Relaxed structures: P63/mmc WSe2(0001) on Cmc21 Ag2GeS3(010)

8 cells of WSe2(0001) on 1 of Ag2GeS3(010), with [11-20] along [001]; the film is strained by +2.5% and −2.5% in the plane and +0.4% along its normal. The learned potential PET-MAD placed the film on the substrate, for up to three pairs of terminations. DFT then relaxed up to 6 Å on each side of the interface, with the rest of the substrate held and the rest of the film rigid, and the same atoms of each slab alone.

The interface (28 Ag, 14 Ge, 42 S, 64 Se and 32 W atoms), relaxed in r2SCAN+rVV10:
180
Lattice="6.4303 0 0 0 11.7096 0 0 0 64" pbc="T T F"
S 1.327 0.003 7.749
S 0.581 4.074 8.017
S 0.574 7.641 8.019
Ge 3.257 0.003 8.615
Ag 2.877 3.694 8.724
Ag 2.874 8.009 8.72
S 4.384 1.795 8.991
S 4.378 9.916 8.988
Ge 0.153 5.856 9.16
Ag 0.551 1.867 9.313
Ag 0.548 9.848 9.314
S 4.197 5.855 9.368
Ag 3.241 1.854 11.259
S 1.04 5.859 11.312
Ag 3.248 9.854 11.261
Ge 3.373 5.855 11.486
S 0.777 1.86 11.794
S 0.781 9.85 11.793
S 3.93 4.009 12.504
S 3.93 7.701 12.504
Ge 0.181 0 12.743
Ag 6.422 4.053 12.826
Ag 6.422 7.657 12.826
S 4.275 0 12.876
S 1.06 0 14.851
Ag 3.207 4.053 14.901
Ag 3.207 7.657 14.901
Ge 3.397 0 14.984
S 0.715 4.009 15.223
S 0.715 7.701 15.223
S 3.93 1.846 16.001
S 3.93 9.864 16.001
Ge 0.181 5.855 16.241
Ag 6.422 1.802 16.324
Ag 6.422 9.908 16.324
S 4.275 5.855 16.373
S 1.06 5.855 18.349
Ag 3.207 1.802 18.398
Ag 3.207 9.908 18.398
Ge 3.397 5.855 18.482
S 0.715 1.846 18.721
S 0.715 9.864 18.721
S 3.93 4.009 19.499
S 3.93 7.701 19.499
Ge 0.181 0 19.738
Ag 6.422 4.053 19.821
Ag 6.422 7.657 19.821
S 4.275 0 19.871
S 1.06 0 21.846
Ag 3.207 4.053 21.896
Ag 3.207 7.657 21.896
Ge 3.397 0 21.979
S 0.715 4.009 22.218
S 0.715 7.701 22.218
S 3.93 1.846 22.996
S 3.93 9.864 22.996
Ge 0.181 5.855 23.236
Ag 6.422 1.802 23.319
Ag 6.422 9.908 23.319
S 4.275 5.855 23.368
S 1.06 5.855 25.344
Ag 3.207 1.802 25.393
Ag 3.207 9.908 25.393
Ge 3.397 5.855 25.477
S 0.699 1.842 25.735
S 0.699 9.867 25.735
S 4.048 3.989 26.381
S 4.054 7.722 26.372
Ge 0.14 -0.001 26.757
S 4.235 0 26.898
Ag 0.081 3.978 27.043
Ag 0.087 7.729 27.042
Ag 3.711 3.846 28.822
Ag 3.719 7.848 28.809
S 0.95 11.705 28.876
Ge 3.335 11.701 29.023
S 1.137 4.04 29.335
S 1.146 7.648 29.335
Ge 6.409 5.847 29.541
Ag 6.108 9.583 29.648
Ag 6.104 2.107 29.684
S 3.745 1.766 30.191
S 4.409 5.851 30.215
S 3.755 9.924 30.182
Se 1.49 2.921 33.172
Se 4.713 2.938 33.183
Se 3.081 5.847 33.199
Se 6.327 5.847 33.194
Se 1.492 8.769 33.168
Se 4.708 8.752 33.179
Se 3.091 11.696 33.172
Se 6.31 11.702 33.153
W 1.487 0.983 34.833
W 4.702 0.985 34.826
W 3.095 3.91 34.849
W 4.705 6.83 34.85
W 3.098 9.765 34.834
W 6.313 9.765 34.831
W 6.32 3.912 34.852
W 1.489 6.846 34.862
Se 1.492 2.907 36.511
Se 4.706 2.911 36.506
Se 3.097 5.843 36.52
Se 6.312 5.845 36.522
Se 1.489 8.789 36.509
Se 4.707 8.775 36.502
Se 3.098 11.701 36.496
Se 6.307 11.7 36.492
Se 3.095 1.839 39.853
Se 6.31 1.839 39.853
Se 1.487 4.766 39.853
Se 4.702 4.766 39.853
Se 3.095 7.694 39.853
Se 6.31 7.694 39.853
Se 1.487 10.621 39.853
Se 4.702 10.621 39.853
W 1.487 0.846 41.521
W 4.702 0.846 41.521
W 3.095 3.773 41.521
W 6.31 3.773 41.521
W 1.487 6.7 41.521
W 4.702 6.7 41.521
W 3.095 9.628 41.521
W 6.31 9.628 41.521
Se 3.094 1.839 43.19
Se 6.309 1.839 43.19
Se 1.487 4.767 43.19
Se 4.702 4.767 43.19
Se 3.094 7.694 43.19
Se 6.309 7.694 43.19
Se 1.487 10.621 43.19
Se 4.702 10.621 43.19
Se 1.479 0.846 46.426
Se 4.695 0.846 46.426
Se 3.087 3.773 46.426
Se 6.302 3.773 46.426
Se 1.479 6.701 46.426
Se 4.695 6.701 46.426
Se 3.087 9.628 46.426
Se 6.302 9.628 46.426
W 3.087 1.839 48.093
W 6.302 1.839 48.093
W 1.479 4.767 48.093
W 4.694 4.767 48.093
W 3.087 7.694 48.093
W 6.302 7.694 48.093
W 1.479 10.622 48.093
W 4.694 10.622 48.093
Se 1.48 0.846 49.76
Se 4.695 0.846 49.76
Se 3.088 3.773 49.76
Se 6.303 3.773 49.76
Se 1.48 6.7 49.76
Se 4.695 6.7 49.76
Se 3.088 9.628 49.76
Se 6.303 9.628 49.76
Se 3.091 1.873 53.08
Se 6.306 1.873 53.08
Se 1.483 4.8 53.08
Se 4.698 4.8 53.08
Se 3.091 7.727 53.08
Se 6.306 7.727 53.08
Se 1.483 10.655 53.08
Se 4.698 10.655 53.08
W 1.483 0.88 54.743
W 4.698 0.88 54.743
W 3.09 3.807 54.743
W 6.305 3.807 54.743
W 1.483 6.735 54.743
W 4.698 6.735 54.743
W 3.09 9.662 54.743
W 6.305 9.662 54.743
Se 3.092 1.871 56.408
Se 6.308 1.871 56.408
Se 1.485 4.798 56.408
Se 4.7 4.798 56.408
Se 3.092 7.726 56.408
Se 6.308 7.726 56.408
Se 1.485 10.653 56.408
Se 4.7 10.653 56.408

The strained slab of P63/mmc WSe2(0001) alone (64 Se and 32 W atoms), relaxed in r2SCAN+rVV10:
96
Lattice="6.4303 0 0 0 11.7096 0 0 0 38.4" pbc="T T F"
Se 1.49 2.908 7.605
Se 4.705 2.908 7.605
Se 3.097 5.836 7.605
Se 6.312 5.836 7.605
Se 1.489 8.763 7.605
Se 4.705 8.763 7.605
Se 3.097 11.691 7.605
Se 6.312 11.691 7.605
W 1.49 0.974 9.269
W 4.705 0.974 9.269
W 3.098 3.902 9.269
W 6.313 3.902 9.269
W 1.49 6.829 9.269
W 4.705 6.829 9.269
W 3.098 9.756 9.269
W 6.313 9.756 9.269
Se 1.49 2.909 10.933
Se 4.705 2.909 10.933
Se 3.098 5.836 10.933
Se 6.313 5.836 10.933
Se 1.49 8.763 10.933
Se 4.705 8.764 10.933
Se 3.098 11.691 10.933
Se 6.312 11.691 10.933
Se 3.103 1.898 14.195
Se 6.318 1.898 14.195
Se 1.495 4.826 14.195
Se 4.711 4.826 14.195
Se 3.103 7.753 14.195
Se 6.318 7.753 14.195
Se 1.495 10.681 14.195
Se 4.711 10.681 14.195
W 1.495 0.905 15.864
W 4.711 0.905 15.864
W 3.103 3.833 15.864
W 6.318 3.833 15.864
W 1.495 6.76 15.864
W 4.711 6.76 15.864
W 3.103 9.687 15.864
W 6.318 9.687 15.864
Se 3.102 1.899 17.532
Se 6.317 1.899 17.532
Se 1.495 4.826 17.532
Se 4.71 4.826 17.532
Se 3.102 7.753 17.532
Se 6.317 7.753 17.532
Se 1.495 10.681 17.532
Se 4.71 10.681 17.532
Se 1.488 0.905 20.769
Se 4.703 0.905 20.769
Se 3.095 3.833 20.769
Se 6.31 3.833 20.769
Se 1.488 6.76 20.769
Se 4.703 6.76 20.769
Se 3.095 9.688 20.769
Se 6.31 9.688 20.769
W 3.095 1.899 22.436
W 6.31 1.899 22.436
W 1.487 4.826 22.436
W 4.702 4.826 22.436
W 3.095 7.754 22.436
W 6.31 7.754 22.436
W 1.487 10.681 22.436
W 4.702 10.681 22.436
Se 1.488 0.905 24.103
Se 4.704 0.905 24.103
Se 3.096 3.832 24.103
Se 6.311 3.832 24.103
Se 1.488 6.76 24.103
Se 4.704 6.76 24.103
Se 3.096 9.687 24.103
Se 6.311 9.687 24.103
Se 3.099 1.932 27.423
Se 6.314 1.932 27.423
Se 1.491 4.859 27.423
Se 4.707 4.859 27.423
Se 3.099 7.787 27.423
Se 6.314 7.787 27.423
Se 1.491 10.714 27.423
Se 4.707 10.714 27.423
W 1.491 0.939 29.085
W 4.706 0.939 29.085
W 3.098 3.867 29.085
W 6.314 3.867 29.085
W 1.491 6.794 29.085
W 4.706 6.794 29.085
W 3.098 9.722 29.085
W 6.314 9.722 29.085
Se 3.1 1.931 30.751
Se 6.316 1.931 30.751
Se 1.493 4.858 30.751
Se 4.708 4.858 30.751
Se 3.1 7.785 30.751
Se 6.316 7.785 30.751
Se 1.493 10.713 30.751
Se 4.708 10.713 30.751
